Relaxed surfaces of OIn31Bi29 (P1)

Miller indices refer to the conventional cell with roughly a = 20.0 Å, b = 20.0 Å, c = 8.6 Å, alpha = 114.6°, beta = 114.6°, gamma = 117.2°. A slab's termination, or an adsorbate's site, needn't be the most stable one. Unless it was free, the lattice is the bulk crystal's, which may come from another functional.

A (001) slab (58 Bi, 62 In and 2 O atoms), relaxed in RPBE with the first 76 atoms held:
122
Lattice="20.5996 0 0 9.8232 18.3817 0 0 0 24.5605" pbc="T T F"
Bi 17.879 4.564 6.096
Bi 13.02 5.75 6.129
Bi 25.233 13.154 6.139
Bi 20.391 14.436 6.147
Bi 10.713 16.836 6.146
Bi 26.444 18.036 6.119
Bi 11.791 0.916 6.161
Bi 6.944 2.182 6.186
Bi 2.126 3.438 6.155
Bi 8.225 7.028 6.22
Bi 23.94 8.27 6.197
Bi 19.083 9.478 6.246
Bi 9.506 11.893 6.222
Bi 15.519 15.721 6.192
Bi 14.311 10.685 6.269
In 15.433 5.059 7.847
In 1.515 0.951 7.917
In 17.279 2.078 7.934
In 18.219 7.041 7.908
In 13.873 8.119 7.925
In 16.82 10.566 7.907
In 14.236 0.315 8.01
In 9.374 1.537 8.01
In 4.523 2.826 8.013
In 12.401 3.311 8.034
In 20.294 4.016 7.998
In 7.591 4.594 8.039
In 10.647 6.38 8.044
In 5.781 7.671 8.024
In 24.597 10.732 7.978
In 19.847 12.063 8.036
In 7.046 12.523 8.002
In 22.841 13.815 7.989
In 10.088 14.38 7.99
In 17.971 15.088 7.994
In 25.847 15.603 7.964
In 21.02 16.866 8
In 28.878 17.418 7.965
In 16.148 18.145 8.032
In 23.281 5.858 8.074
In 21.555 8.929 8.071
In 8.912 9.442 8.094
In 11.879 11.267 8.145
In 14.897 13.327 8.061
In 13.086 16.311 8.062
O 15.962 7.154 8.661
Bi 19.693 1.515 9.865
Bi 20.668 6.512 9.941
Bi 3.914 0.401 10.015
Bi 14.907 2.8 9.95
Bi 10.007 3.943 10.014
Bi 5.133 5.233 10.021
Bi 11.493 8.69 10.021
Bi 6.417 10.095 9.99
Bi 22.209 11.371 9.986
Bi 17.411 12.687 10.043
Bi 12.49 13.805 9.993
Bi 28.221 14.991 9.971
Bi 23.437 16.243 9.97
Bi 18.583 17.5 9.983
In 16.071 7.549 10.88
Bi 2.16 3.422 11.249
Bi 8.238 7.03 11.238
Bi 23.983 8.315 11.245
Bi 14.37 10.694 11.241
Bi 9.457 11.888 11.205
Bi 25.229 13.166 11.23
Bi 15.542 15.705 11.248
Bi 10.691 16.868 11.18
Bi 26.478 18.008 11.231
Bi 11.808 0.907 11.306
Bi 6.945 2.162 11.263
Bi 17.866 4.537 11.317
Bi 13.055 5.736 11.319
Bi 19.113 9.606 11.269
Bi 20.401 14.444 11.265
In 1.904 0.841 12.909
In 20.471 4.587 12.892
In 17.221 2.039 13.143
In 28.862 17.4 13.118
In 14.226 0.241 13.235
In 7.632 4.617 13.212
In 5.857 7.722 13.215
In 21.572 9.006 13.192
In 8.874 9.477 13.181
In 24.648 10.739 13.228
In 11.908 11.294 13.172
In 7.083 12.573 13.197
In 14.979 13.2 13.182
In 22.837 13.809 13.232
In 10.12 14.355 13.152
In 17.978 15.078 13.238
In 25.85 15.6 13.234
In 13.142 16.186 13.246
In 16.189 18.098 13.239
In 9.373 1.515 13.264
In 4.617 2.85 13.31
In 12.462 3.309 13.294
In 23.499 5.952 13.253
In 10.641 6.402 13.27
In 18.475 7.215 13.304
In 13.673 8.26 13.27
In 19.792 12.032 13.261
In 21.001 16.86 13.267
In 15.49 5.172 13.426
In 16.728 10.206 13.351
O 18.693 0.863 14.284
Bi 12.542 13.715 15.015
Bi 3.942 0.318 15.072
Bi 14.939 2.621 15.147
Bi 10.028 3.952 15.094
Bi 5.251 5.284 15.108
Bi 21.003 6.594 15.072
Bi 16.069 7.714 15.144
Bi 11.249 8.879 15.065
Bi 6.487 10.153 15.056
Bi 22.226 11.389 15.072
Bi 17.384 12.663 15.104
Bi 28.323 15.061 15.051
Bi 23.435 16.222 15.093
Bi 18.587 17.469 15.112
In 17.998 0.42 16.295
